Relaxed surfaces of MgFe2O4 (Fd-3m)

Miller indices refer to the conventional cell with roughly a = 8.4 Å. A slab's termination, or an adsorbate's site, needn't be the most stable one. Unless it was free, the lattice is the bulk crystal's, which may come from another functional.

A (100) slab (16 Fe, 8 Mg and 32 O atoms), relaxed in r2SCAN+U with the first 26 atoms held:
56
Lattice="8.4624 0 0 0 8.4624 0 0 0 22.7996" pbc="T T F"
O 4.316 2.2 8.998
O 6.262 4.147 8.998
O 0.084 6.431 8.998
O 2.031 8.378 8.998
Fe 0 0 9.091
Fe 6.346 2.116 9.091
Fe 4.231 4.231 9.091
Fe 2.115 6.347 9.091
O 6.429 0.083 9.172
O 8.38 2.033 9.172
O 2.198 4.314 9.172
O 4.149 6.264 9.172
Mg 3.173 1.058 10.148
Mg 7.405 5.289 10.148
O 8.38 0.083 11.124
O 6.429 2.033 11.124
O 4.149 4.314 11.124
O 2.198 6.264 11.124
Fe 6.346 0 11.205
Fe 0 2.116 11.205
Fe 2.115 4.231 11.205
Fe 4.231 6.347 11.205
O 2.031 2.2 11.298
O 0.084 4.147 11.298
O 6.262 6.431 11.298
O 4.316 8.378 11.298
Mg 8.134 1.796 6.61
O 1.972 1.921 6.833
O 8.264 4.068 6.828
O 4.06 0.167 6.892
O 6.516 6.173 6.891
O 6.254 2.179 7.025
Fe 6.307 4.263 7.049
O 0.064 8.378 7.019
Fe 4.124 2.073 7.05
O 4.35 3.994 7.083
Fe 8.419 6.251 7.051
O 1.874 6.466 7.074
Fe 2.149 8.421 7.051
Mg 5.293 7.407 7.87
Mg 1.189 3.304 7.988
Mg 5.421 3.041 12.309
Mg 1.061 7.403 12.427
Fe 4.189 0.098 13.245
Fe 2.073 2.084 13.247
O 0.117 2.35 13.213
Fe 8.354 4.275 13.245
Fe 6.38 6.39 13.245
O 6.108 8.345 13.222
O 2.023 4.165 13.273
O 4.297 6.431 13.279
O 2.284 0.174 13.404
O 8.291 6.18 13.403
O 4.032 2.274 13.466
O 6.205 4.425 13.46
Mg 3.902 4.552 13.685

A (100) slab with H added as an adsorbate (16 Fe, 1 H, 8 Mg and 32 O atoms, net moment 1 μB), relaxed in r2SCAN+U with the first 15 atoms held:
57
Lattice="8.4624 0 0 0 8.4624 0 0 0 22.7996" pbc="T T F"
Mg 8.134 1.796 6.613
O 1.972 1.921 6.836
O 8.264 4.068 6.83
O 4.06 0.167 6.894
O 6.516 6.173 6.893
O 6.254 2.179 7.027
O 0.064 8.378 7.021
Fe 4.124 2.073 7.053
O 4.35 3.994 7.085
Fe 6.307 4.263 7.052
Fe 8.419 6.251 7.053
O 1.874 6.466 7.076
Fe 2.149 8.421 7.054
Mg 5.293 7.407 7.872
Mg 1.189 3.304 7.991
O 8.378 2.009 8.963
Fe 6.334 2.078 9.02
O 4.28 2.192 9.026
O 6.219 4.125 9.04
Fe 4.219 4.252 9.041
O 0.061 6.398 9.009
O 2.008 8.355 9.023
O 6.419 0.055 9.102
Fe 2.133 6.341 9.052
O 4.158 6.269 9.135
Fe 8.449 8.428 9.059
O 2.239 4.344 9.218
Mg 3.124 1.051 10.129
Mg 7.342 5.31 10.14
O 6.482 1.974 10.999
O 8.386 0.057 11.108
O 2.192 6.302 11.132
Fe 6.367 8.417 11.114
Fe 0.002 2.084 11.186
O 1.987 2.237 11.194
O 0.03 4.148 11.222
Fe 4.232 6.399 11.184
O 6.212 6.494 11.197
Fe 2.049 4.305 11.26
O 4.127 4.355 11.334
O 4.309 8.433 11.262
Mg 5.372 2.942 12.185
Mg 1.013 7.347 12.41
Fe 4.054 0.131 13.194
O 6.167 0.111 13.227
Fe 2.039 2.121 13.176
O 0.054 2.302 13.156
Fe 8.135 4.234 13.173
O 2.061 4.112 13.259
Fe 6.377 6.409 13.337
O 4.333 6.572 13.289
O 2.173 0.184 13.353
O 4.021 2.116 13.368
O 6.183 4.259 13.397
O 8.302 6.105 13.394
Mg 3.969 4.636 13.488
H 6.776 0.744 13.634

A (100) slab with H added as an adsorbate (16 Fe, 1 H, 8 Mg and 32 O atoms, net moment 1 μB), relaxed in r2SCAN+U with the first 15 atoms held:
57
Lattice="8.4624 0 0 0 8.4624 0 0 0 22.7996" pbc="T T F"
Mg 8.134 1.796 6.613
O 1.972 1.921 6.836
O 8.264 4.068 6.83
O 4.06 0.167 6.894
O 6.516 6.173 6.893
O 6.254 2.179 7.027
O 0.064 8.378 7.021
Fe 4.124 2.073 7.053
O 4.35 3.994 7.085
Fe 6.307 4.263 7.052
Fe 8.419 6.251 7.053
O 1.874 6.466 7.076
Fe 2.149 8.421 7.054
Mg 5.293 7.407 7.872
Mg 1.189 3.304 7.991
Fe 6.325 2.047 9.029
O 8.378 2.015 8.983
O 4.284 2.193 9.022
O 6.224 4.11 9.034
Fe 4.236 4.255 9.047
O 0.064 6.393 9.007
Fe 2.144 6.354 9.032
O 2.005 8.355 9.019
O 6.417 0.05 9.124
O 4.16 6.263 9.138
Fe 8.42 8.423 9.063
O 2.244 4.344 9.206
Mg 3.155 1.03 10.119
Mg 7.352 5.285 10.109
O 6.487 1.993 11.032
O 8.408 0.078 11.09
O 2.175 6.305 11.124
Fe 0.005 2.074 11.19
O 2.017 2.209 11.217
O 0.056 4.151 11.211
Fe 2.074 4.306 11.204
O 6.222 6.427 11.21
Fe 4.2 6.45 11.204
O 4.299 8.408 11.245
Fe 6.341 8.455 11.247
O 4.115 4.338 11.336
Mg 5.409 2.964 12.236
Mg 0.975 7.357 12.323
Fe 2.079 2.206 13.159
O 0.124 2.34 13.166
Fe 8.252 4.259 13.169
Fe 6.372 6.395 13.185
O 6.285 8.313 13.173
O 1.996 4.177 13.256
O 4.345 6.472 13.297
Fe 4.282 0.161 13.36
O 6.246 4.365 13.368
O 8.29 6.155 13.376
O 2.075 0.15 13.533
O 3.997 2.246 13.455
Mg 3.925 4.583 13.488
H 1.772 8.414 14.427

A (100) slab with H added as an adsorbate (16 Fe, 1 H, 8 Mg and 32 O atoms, net moment 1 μB), relaxed in r2SCAN+U with the first 15 atoms held:
57
Lattice="8.4624 0 0 0 8.4624 0 0 0 22.7996" pbc="T T F"
Mg 8.134 1.796 6.613
O 1.972 1.921 6.836
O 8.264 4.068 6.83
O 4.06 0.167 6.894
O 6.516 6.173 6.893
O 6.254 2.179 7.027
O 0.064 8.378 7.021
Fe 4.124 2.073 7.053
O 4.35 3.994 7.085
Fe 6.307 4.263 7.052
Fe 8.419 6.251 7.053
O 1.874 6.466 7.076
Fe 2.149 8.421 7.054
Mg 5.293 7.407 7.872
Mg 1.189 3.304 7.991
O 8.363 2.01 8.942
Fe 6.34 2.066 9.035
O 4.286 2.191 9.022
O 6.219 4.118 9.037
Fe 4.225 4.239 9.03
Fe 2.126 6.339 9.038
O 0.059 6.402 9.009
O 2.007 8.357 9.021
O 6.415 0.046 9.137
O 4.166 6.26 9.134
Fe 8.44 8.447 9.057
O 2.251 4.343 9.205
Mg 3.111 1.077 10.127
Mg 7.346 5.294 10.115
O 6.488 1.992 11.034
O 8.404 0.072 11.111
O 2.191 6.297 11.101
O 1.972 2.244 11.181
O 0.033 4.18 11.235
Fe 2.072 4.239 11.241
Fe 4.187 6.406 11.151
O 6.212 6.452 11.219
Fe 6.39 8.461 11.194
Fe 0.024 2.095 11.271
O 4.261 8.412 11.25
O 4.133 4.347 11.377
Mg 5.456 2.966 12.297
Mg 0.993 7.329 12.313
Fe 4.273 0.139 13.185
O 0.048 2.383 13.208
Fe 8.338 4.297 13.201
Fe 6.353 6.375 13.184
O 6.173 8.374 13.151
Fe 2.048 2.139 13.331
O 1.97 4.283 13.258
O 4.323 6.541 13.303
O 4.064 2.067 13.403
O 6.19 4.423 13.418
O 8.249 6.211 13.389
Mg 3.888 4.656 13.466
O 2.181 8.442 13.535
H 1.986 8.13 14.424

A (100) slab with H added as an adsorbate (16 Fe, 1 H, 8 Mg and 32 O atoms, net moment 1 μB), relaxed in r2SCAN+U with the first 15 atoms held:
57
Lattice="8.4624 0 0 0 8.4624 0 0 0 22.7996" pbc="T T F"
Mg 8.134 1.796 6.613
O 1.972 1.921 6.836
O 8.264 4.068 6.83
O 4.06 0.167 6.894
O 6.516 6.173 6.893
O 6.254 2.179 7.027
O 0.064 8.378 7.021
Fe 4.124 2.073 7.053
O 4.35 3.994 7.085
Fe 6.307 4.263 7.052
Fe 8.419 6.251 7.053
O 1.874 6.466 7.076
Fe 2.149 8.421 7.054
Mg 5.293 7.407 7.872
Mg 1.189 3.304 7.991
O 8.367 2.011 8.952
Fe 6.326 2.051 9.037
O 4.264 2.189 9.015
Fe 4.225 4.227 9.018
O 0.071 6.396 8.999
O 2.013 8.361 9.03
O 6.41 0.038 9.148
O 6.219 4.13 9.051
O 4.164 6.246 9.117
Fe 2.12 6.357 9.05
Fe 8.43 8.434 9.089
O 2.241 4.343 9.213
Mg 7.354 5.337 10.125
Mg 3.136 1.054 10.152
O 6.383 1.984 11.01
O 8.391 0.011 11.105
O 2.215 6.307 11.146
Fe 4.227 6.371 11.107
Fe 6.41 0.046 11.244
Fe 0 2.126 11.162
Fe 2.033 4.271 11.203
O 2.12 2.269 11.299
O 0.055 4.266 11.263
O 6.22 6.462 11.265
O 4.269 8.362 11.254
O 4.139 4.363 11.373
Mg 5.548 3.165 12.196
Mg 1.081 7.458 12.402
Fe 1.919 2.13 13.217
O 0.05 2.364 13.219
Fe 8.351 4.341 13.209
Fe 6.434 6.425 13.214
Fe 4.15 8.328 13.18
O 6.056 8.396 13.238
O 1.952 4.145 13.325
O 4.314 6.439 13.339
O 2.322 0.272 13.425
O 6.346 4.471 13.424
O 8.323 6.278 13.413
Mg 3.823 4.603 13.491
O 4.198 2.561 13.633
H 4.697 2.288 14.41

A (100) slab with H added as an adsorbate (16 Fe, 1 H, 8 Mg and 32 O atoms, net moment 1 μB), relaxed in r2SCAN+U with the first 15 atoms held:
57
Lattice="8.4624 0 0 0 8.4624 0 0 0 22.7996" pbc="T T F"
Mg 8.134 1.796 6.613
O 1.972 1.921 6.836
O 8.264 4.068 6.83
O 4.06 0.167 6.894
O 6.516 6.173 6.893
O 6.254 2.179 7.027
O 0.064 8.378 7.021
Fe 4.124 2.073 7.053
O 4.35 3.994 7.085
Fe 6.307 4.263 7.052
Fe 8.419 6.251 7.053
O 1.874 6.466 7.076
Fe 2.149 8.421 7.054
Mg 5.293 7.407 7.872
Mg 1.189 3.304 7.991
O 8.362 2.01 8.942
Fe 6.337 2.059 9.027
O 4.278 2.185 9.019
O 6.219 4.125 9.044
Fe 4.222 4.227 9.021
O 0.066 6.414 9.004
Fe 2.124 6.35 9.049
O 2.006 8.359 9.026
O 6.412 0.043 9.146
O 4.169 6.248 9.121
Fe 8.435 8.449 9.074
O 2.247 4.349 9.2
Mg 3.11 1.071 10.144
Mg 7.356 5.326 10.106
O 6.462 1.993 11.016
O 8.389 0.086 11.131
O 2.206 6.293 11.128
Fe 4.214 6.359 11.118
Fe 6.363 0.023 11.223
O 1.983 2.258 11.192
O 0.038 4.196 11.202
Fe 2.05 4.242 11.215
O 6.224 6.466 11.235
O 4.271 8.38 11.231
Fe 0.019 2.104 11.258
O 4.142 4.327 11.358
Mg 5.592 3.143 12.231
Mg 1.094 7.453 12.397
O 8.368 2.411 13.157
Fe 8.345 4.335 13.19
Fe 6.43 6.427 13.197
Fe 4.133 8.331 13.174
O 6.05 8.39 13.209
O 1.921 4.169 13.275
O 4.306 6.425 13.274
O 2.328 0.195 13.426
Fe 1.938 2.101 13.358
O 6.332 4.501 13.426
O 8.314 6.28 13.358
Mg 3.808 4.579 13.477
O 4.25 2.543 13.629
H 4.747 2.304 14.419

A (100) slab with H added as an adsorbate (16 Fe, 1 H, 8 Mg and 32 O atoms, net moment 1 μB), relaxed in r2SCAN+U with the first 15 atoms held:
57
Lattice="8.4624 0 0 0 8.4624 0 0 0 22.7996" pbc="T T F"
Mg 8.134 1.796 6.613
O 1.972 1.921 6.836
O 8.264 4.068 6.83
O 4.06 0.167 6.894
O 6.516 6.173 6.893
O 6.254 2.179 7.027
O 0.064 8.378 7.021
Fe 4.124 2.073 7.053
O 4.35 3.994 7.085
Fe 6.307 4.263 7.052
Fe 8.419 6.251 7.053
O 1.874 6.466 7.076
Fe 2.149 8.421 7.054
Mg 5.293 7.407 7.872
Mg 1.189 3.304 7.991
Fe 6.314 2.047 9.03
O 8.366 2.009 8.982
O 4.282 2.204 9.023
Fe 4.223 4.285 8.991
O 4.149 6.251 9.033
O 0.046 6.405 9.001
O 1.996 8.366 9.027
O 6.217 4.12 9.065
Fe 2.149 6.363 9.08
Fe 8.428 8.411 9.069
O 6.41 0.03 9.155
O 2.246 4.339 9.222
Mg 3.119 1.071 10.106
Mg 7.348 5.328 10.144
O 6.469 1.963 11.029
O 8.394 0.077 11.136
O 2.071 6.294 11.147
Fe 4.164 6.462 11.099
O 4.296 0.007 11.249
Fe 8.454 2.098 11.158
O 1.998 2.241 11.209
O 0.04 4.149 11.218
Fe 2.066 4.328 11.223
Fe 6.383 8.419 11.238
O 6.254 6.456 11.325
O 4.076 4.429 11.442
Mg 5.47 3.144 12.1
Mg 1.051 7.434 12.441
Fe 4.232 0.459 13.125
O 0.069 2.269 13.133
Fe 1.968 2.089 13.164
Fe 8.327 4.271 13.184
O 5.995 8.283 13.246
O 1.917 4.105 13.317
O 6.374 4.357 13.317
Fe 6.4 6.335 13.278
O 2.362 0.197 13.401
O 4.075 2.355 13.351
O 8.297 6.21 13.433
Mg 3.825 4.375 13.582
O 4.507 6.083 14.142
H 4.047 6.725 14.688

A (100) slab with H added as an adsorbate (16 Fe, 1 H, 8 Mg and 32 O atoms, net moment 1 μB), relaxed in r2SCAN+U with the first 15 atoms held:
57
Lattice="8.4624 0 0 0 8.4624 0 0 0 22.7996" pbc="T T F"
Mg 8.134 1.796 6.613
O 1.972 1.921 6.836
O 8.264 4.068 6.83
O 4.06 0.167 6.894
O 6.516 6.173 6.893
O 6.254 2.179 7.027
O 0.064 8.378 7.021
Fe 4.124 2.073 7.053
O 4.35 3.994 7.085
Fe 6.307 4.263 7.052
Fe 8.419 6.251 7.053
O 1.874 6.466 7.076
Fe 2.149 8.421 7.054
Mg 5.293 7.407 7.872
Mg 1.189 3.304 7.991
Fe 6.327 2.04 9.021
O 8.376 2.005 8.962
O 4.285 2.19 9.019
O 6.225 4.117 9.049
Fe 4.229 4.251 9.041
Fe 2.122 6.345 9.042
O 0.057 6.397 9.007
O 2 8.355 9.017
O 6.422 0.034 9.133
O 4.149 6.275 9.121
Fe 8.429 8.424 9.066
O 2.243 4.346 9.21
Mg 3.126 1.052 10.105
Mg 7.339 5.327 10.145
O 6.498 1.953 11.003
O 8.415 0.063 11.123
O 2.189 6.312 11.123
Fe 4.214 6.428 11.137
Fe 0.009 2.099 11.174
O 2.006 2.236 11.184
O 0.045 4.158 11.209
Fe 2.066 4.312 11.233
O 6.163 6.452 11.229
O 4.285 8.425 11.239
Fe 6.405 8.405 11.246
O 4.141 4.376 11.291
Mg 5.544 3.121 12.105
Mg 1.083 7.434 12.415
Fe 4.268 0.442 13.127
O 0.096 2.314 13.131
Fe 2.01 2.111 13.155
Fe 8.285 4.305 13.199
O 6.072 8.4 13.205
O 4.112 2.346 13.301
O 2.022 4.097 13.256
O 2.372 0.211 13.392
O 6.276 4.409 13.382
O 8.433 6.154 13.407
O 4.098 6.357 13.398
Fe 6.446 6.451 13.374
Mg 3.967 4.402 13.504
H 3.336 6.792 13.811

A (100) slab with H added as an adsorbate (16 Fe, 1 H, 8 Mg and 32 O atoms, net moment 1 μB), relaxed in r2SCAN+U with the first 15 atoms held:
57
Lattice="8.4624 0 0 0 8.4624 0 0 0 22.7996" pbc="T T F"
Mg 8.134 1.796 6.613
O 1.972 1.921 6.836
O 8.264 4.068 6.83
O 4.06 0.167 6.894
O 6.516 6.173 6.893
O 6.254 2.179 7.027
O 0.064 8.378 7.021
Fe 4.124 2.073 7.053
O 4.35 3.994 7.085
Fe 6.307 4.263 7.052
Fe 8.419 6.251 7.053
O 1.874 6.466 7.076
Fe 2.149 8.421 7.054
Mg 5.293 7.407 7.872
Mg 1.189 3.304 7.991
Fe 6.324 2.046 9.03
O 8.369 2.012 8.967
O 4.282 2.184 9.024
O 6.222 4.114 9.042
Fe 4.228 4.239 9.04
O 0.062 6.399 9.007
Fe 2.126 6.352 9.036
O 2.009 8.357 9.022
O 6.424 0.037 9.133
O 4.163 6.262 9.118
Fe 8.432 8.43 9.069
O 2.242 4.353 9.199
Mg 3.154 1.026 10.146
Mg 7.354 5.303 10.118
O 6.475 1.987 11.032
O 8.407 0.077 11.101
O 2.196 6.313 11.128
Fe 4.206 6.43 11.118
Fe 0.011 2.089 11.18
O 2.02 2.25 11.186
O 0.052 4.155 11.192
Fe 2.074 4.302 11.209
O 4.333 8.359 11.21
Fe 6.364 8.446 11.234
O 4.127 4.377 11.303
O 6.206 6.408 11.26
Mg 5.474 3.113 12.181
Mg 1.097 7.473 12.397
O 0.103 2.305 13.127
Fe 2.05 2.08 13.164
O 1.921 4.163 13.247
Fe 8.346 4.271 13.165
Fe 6.47 6.385 13.209
O 6.197 8.289 13.193
O 2.368 0.225 13.341
Fe 4.362 0.475 13.252
O 8.352 6.212 13.339
O 4.046 2.462 13.449
O 6.348 4.428 13.365
O 4.268 6.277 13.469
Mg 3.814 4.408 13.578
H 3.64 6.908 13.855

A (100) slab with H added as an adsorbate (16 Fe, 1 H, 8 Mg and 32 O atoms, net moment 1 μB), relaxed in r2SCAN+U with the first 15 atoms held:
57
Lattice="8.4624 0 0 0 8.4624 0 0 0 22.7996" pbc="T T F"
Mg 8.134 1.796 6.613
O 1.972 1.921 6.836
O 8.264 4.068 6.83
O 4.06 0.167 6.894
O 6.516 6.173 6.893
O 6.254 2.179 7.027
O 0.064 8.378 7.021
Fe 4.124 2.073 7.053
O 4.35 3.994 7.085
Fe 6.307 4.263 7.052
Fe 8.419 6.251 7.053
O 1.874 6.466 7.076
Fe 2.149 8.421 7.054
Mg 5.293 7.407 7.872
Mg 1.189 3.304 7.991
O 8.371 2.009 8.967
Fe 6.331 2.079 9.024
O 4.287 2.188 9.026
O 6.228 4.12 9.039
O 0.068 6.404 9.005
Fe 2.15 6.354 9.04
O 2.016 8.363 9.026
O 6.422 0.047 9.104
Fe 4.23 4.259 9.054
O 4.168 6.27 9.148
Fe 8.456 8.432 9.065
O 2.241 4.355 9.191
Mg 7.364 5.298 10.115
Mg 3.159 1.029 10.154
O 6.465 1.967 11.027
O 8.371 0.059 11.106
O 2.175 6.304 11.132
Fe 6.322 8.426 11.095
Fe -0.001 2.068 11.202
O 2.004 2.234 11.192
O 0.046 4.136 11.188
Fe 2.06 4.282 11.194
Fe 4.175 6.415 11.234
O 6.244 6.451 11.236
O 4.349 8.39 11.247
O 4.116 4.343 11.284
Mg 5.385 2.997 12.203
Mg 1.041 7.411 12.41
Fe 2.081 2.087 13.173
O 0.073 2.278 13.15
O 1.903 4.184 13.23
Fe 8.344 4.244 13.162
Fe 6.374 6.239 13.169
O 6.344 4.311 13.331
O 4.406 6.365 13.29
O 6.21 8.395 13.275
Fe 4.13 0.111 13.368
O 2.197 0.213 13.385
O 8.263 6.186 13.363
O 3.979 2.439 13.475
Mg 3.807 4.506 13.538
H 6.889 0.505 13.658

A (100) slab with H added as an adsorbate (16 Fe, 1 H, 8 Mg and 32 O atoms, net moment 1 μB), relaxed in r2SCAN+U with the first 15 atoms held:
57
Lattice="8.4624 0 0 0 8.4624 0 0 0 22.7996" pbc="T T F"
Mg 8.134 1.796 6.613
O 1.972 1.921 6.836
O 8.264 4.068 6.83
O 4.06 0.167 6.894
O 6.516 6.173 6.893
O 6.254 2.179 7.027
O 0.064 8.378 7.021
Fe 4.124 2.073 7.053
O 4.35 3.994 7.085
Fe 6.307 4.263 7.052
Fe 8.419 6.251 7.053
O 1.874 6.466 7.076
Fe 2.149 8.421 7.054
Mg 5.293 7.407 7.872
Mg 1.189 3.304 7.991
O 8.367 2.004 8.944
Fe 6.342 2.088 9.027
O 4.291 2.188 9.024
O 6.229 4.124 9.041
Fe 2.124 6.333 9.04
O 0.062 6.402 9.009
O 2.014 8.353 9.025
O 6.418 0.049 9.109
Fe 4.223 4.245 9.052
O 4.162 6.275 9.136
Fe 8.461 8.444 9.062
O 2.249 4.344 9.203
Mg 3.143 1.045 10.126
Mg 7.386 5.275 10.14
O 6.466 1.975 11.038
O 8.371 0.062 11.102
O 2.179 6.299 11.136
Fe 6.369 8.429 11.09
Fe 8.457 2.119 11.24
O 2.005 2.213 11.198
O 0.077 4.117 11.183
Fe 4.185 6.392 11.154
O 6.232 6.446 11.238
O 4.337 8.41 11.24
Fe 2.039 4.275 11.251
O 4.135 4.361 11.288
Mg 5.394 3.011 12.223
Mg 0.998 7.369 12.397
Fe 4.086 0.114 13.181
Fe 2.076 2.078 13.168
O 0.1 2.237 13.192
Fe 6.376 6.254 13.184
O 6.221 8.401 13.241
O 2.2 0.151 13.347
O 4.078 2.054 13.348
O 2.115 4.079 13.273
O 4.335 6.585 13.26
Fe 8.37 4.217 13.359
O 8.23 6.181 13.396
O 5.968 4.414 13.492
Mg 3.94 4.684 13.539
H 6.877 0.539 13.625

A (100) slab (16 Fe, 8 Mg and 32 O atoms), relaxed in r2SCAN+U with the first 15 atoms held:
56
Lattice="8.4624 0 0 0 8.4624 0 0 0 22.7996" pbc="T T F"
Mg 8.134 1.796 6.613
O 1.972 1.921 6.836
O 8.264 4.068 6.83
O 4.06 0.167 6.894
O 6.516 6.173 6.893
O 6.254 2.179 7.027
O 0.064 8.378 7.021
Fe 4.124 2.073 7.053
O 4.35 3.994 7.085
Fe 6.307 4.263 7.052
Fe 8.419 6.251 7.053
O 1.874 6.466 7.076
Fe 2.149 8.421 7.054
Mg 5.293 7.407 7.872
Mg 1.189 3.304 7.991
O 8.374 2.01 8.967
Fe 6.329 2.054 9.024
O 4.283 2.19 9.022
O 6.224 4.117 9.039
Fe 4.231 4.249 9.042
Fe 2.135 6.349 9.039
O 0.063 6.399 9.005
O 2.004 8.356 9.021
O 6.417 0.045 9.132
O 4.16 6.264 9.135
Fe 8.431 8.427 9.067
O 2.244 4.347 9.204
Mg 3.13 1.051 10.121
Mg 7.354 5.301 10.117
O 6.489 1.987 11.017
O 8.403 0.071 11.113
O 2.177 6.301 11.127
Fe 0.009 2.088 11.195
O 2.001 2.243 11.188
O 0.047 4.163 11.213
Fe 2.065 4.294 11.217
Fe 4.191 6.407 11.179
O 6.219 6.449 11.218
O 4.292 8.413 11.239
Fe 6.38 8.454 11.22
O 4.128 4.344 11.325
Mg 5.458 2.997 12.229
Mg 1.05 7.412 12.416
O 0.099 2.337 13.143
Fe 4.183 0.136 13.197
Fe 2.074 2.095 13.164
Fe 8.304 4.272 13.179
Fe 6.361 6.389 13.184
O 6.122 8.36 13.171
O 1.988 4.146 13.256
O 4.314 6.473 13.265
O 2.269 0.195 13.356
O 4.05 2.217 13.371
O 6.247 4.401 13.375
O 8.268 6.184 13.351
Mg 3.901 4.565 13.486
